Relaxed structures: Au

Films of Au with (311) faces were cut to different thicknesses. Each has the bulk's composition, and bare surfaces. The in-plane lattice was held at the bulk's, and all atoms relaxed.

The (311) surface of Au (Im-3m), 3.4 Å film, relaxed in r2SCAN:
7
Lattice="4.6372 0 0 -2.3186 7.6899 0 0 0 15.9308" pbc="T T F"
Au 2.319 4.703 6.443
Au 2.319 2.197 7.196
Au 0 1.102 7.92
Au 0 4.195 7.965
Au 0 7.287 8.01
Au 2.319 6.192 8.735
Au 2.319 3.686 9.488

The (311) surface of Au (Im-3m), 3.4 Å film, relaxed in PBEsol:
7
Lattice="4.5884 0 0 -2.2942 7.6089 0 0 0 15.9308" pbc="T T F"
Au 2.294 4.683 6.478
Au 2.294 2.17 7.172
Au 0 1.112 7.956
Au 0 4.15 7.965
Au 0 7.189 7.974
Au 2.294 6.13 8.759
Au 2.294 3.617 9.453

The (311) surface of Au (Im-3m), 6.4 Å film, relaxed in r2SCAN:
13
Lattice="4.6372 0 0 -2.3186 7.6899 0 0 0 18.8616" pbc="T T F"
Au 2.319 2.016 7.061
Au 2.319 4.975 7.061
Au 0 3.495 7.347
Au 0 0.544 7.382
Au 0 6.447 7.382
Au 2.319 0.601 9.431
Au 2.319 3.495 9.431
Au 2.319 6.389 9.431
Au 0 0.544 11.479
Au 0 3.495 11.514
Au 0 6.447 11.479
Au 2.319 2.016 11.801
Au 2.319 4.975 11.801

The (311) surface of Au (Im-3m), 6.4 Å film, relaxed in PBEsol:
13
Lattice="4.5884 0 0 -2.2942 7.6089 0 0 0 18.8616" pbc="T T F"
Au 2.294 1.996 7.075
Au 2.294 4.922 7.075
Au 0 0.529 7.402
Au 0 3.459 7.449
Au 0 6.388 7.402
Au 2.294 0.602 9.431
Au 2.294 3.459 9.431
Au 2.294 6.315 9.431
Au 0 3.459 11.413
Au 0 0.529 11.46
Au 0 6.388 11.459
Au 2.294 1.996 11.787
Au 2.294 4.922 11.787

The (311) surface of Au (Im-3m), 9.3 Å film, relaxed in r2SCAN:
19
Lattice="4.6372 0 0 -2.3186 7.6899 0 0 0 21.7925" pbc="T T F"
Au 2.319 2.09 7.181
Au 0 0.648 7.275
Au 2.319 5.237 7.315
Au 0 6.833 7.34
Au 0 3.578 7.423
Au 2.319 3.532 9.557
Au 0 5.252 9.667
Au 2.319 6.81 9.678
Au 2.319 0.695 9.828
Au 0 2.796 10.896
Au 2.319 4.898 11.965
Au 0 0.341 12.125
Au 0 6.473 12.115
Au 2.319 2.061 12.236
Au 0 2.014 14.37
Au 2.319 0.356 14.477
Au 0 4.944 14.517
Au 2.319 6.45 14.453
Au 2.319 3.502 14.612

The (311) surface of Au (Im-3m), 9.3 Å film, relaxed in PBEsol:
19
Lattice="4.5884 0 0 -2.2942 7.6089 0 0 0 21.7925" pbc="T T F"
Au 2.294 2.078 7.216
Au 2.294 5.186 7.342
Au 0 0.652 7.367
Au 0 3.554 7.449
Au 0 6.761 7.373
Au 2.294 3.511 9.57
Au 0 5.196 9.672
Au 2.294 6.716 9.709
Au 2.294 0.698 9.813
Au 0 2.767 10.896
Au 2.294 4.836 11.979
Au 0 0.338 12.12
Au 0 6.427 12.083
Au 2.294 2.023 12.223
Au 0 1.98 14.343
Au 0 4.882 14.425
Au 2.294 6.382 14.42
Au 2.294 0.347 14.45
Au 2.294 3.456 14.577

The (311) surface of Au (Im-3m), 12.2 Å film, relaxed in r2SCAN:
25
Lattice="4.6372 0 0 -2.3186 7.6899 0 0 0 24.7233" pbc="T T F"
Au 0 0.567 7.479
Au 2.319 2.104 7.483
Au 0 3.645 7.484
Au 2.319 5.182 7.48
Au 0 6.721 7.481
Au 2.319 0.564 9.95
Au 0 2.103 9.945
Au 2.319 3.641 9.941
Au 0 5.182 9.95
Au 2.319 6.719 9.942
Au 0 0.559 12.362
Au 2.319 2.097 12.362
Au 0 3.635 12.361
Au 2.319 5.173 12.355
Au 0 6.711 12.368
Au 2.319 0.554 14.782
Au 0 2.092 14.778
Au 2.319 3.63 14.774
Au 0 5.165 14.781
Au 2.319 6.703 14.774
Au 0 0.55 17.239
Au 2.319 2.091 17.24
Au 0 3.628 17.245
Au 2.319 5.164 17.242
Au 0 6.702 17.243

The (311) surface of Au (Im-3m), 12.2 Å film, relaxed in PBEsol:
25
Lattice="4.5884 0 0 -2.2942 7.6089 0 0 0 24.7233" pbc="T T F"
Au 0 0.555 7.548
Au 2.294 2.076 7.549
Au 0 3.598 7.549
Au 2.294 5.12 7.55
Au 0 6.642 7.549
Au 2.294 0.554 9.973
Au 0 2.076 9.972
Au 2.294 3.597 9.973
Au 0 5.119 9.972
Au 2.294 6.642 9.972
Au 0 0.553 12.361
Au 2.294 2.075 12.362
Au 0 3.597 12.362
Au 2.294 5.119 12.361
Au 0 6.64 12.362
Au 2.294 0.553 14.751
Au 0 2.075 14.751
Au 2.294 3.596 14.75
Au 0 5.118 14.752
Au 2.294 6.64 14.751
Au 0 0.552 17.175
Au 2.294 2.074 17.174
Au 0 3.596 17.176
Au 2.294 5.117 17.174
Au 0 6.639 17.174
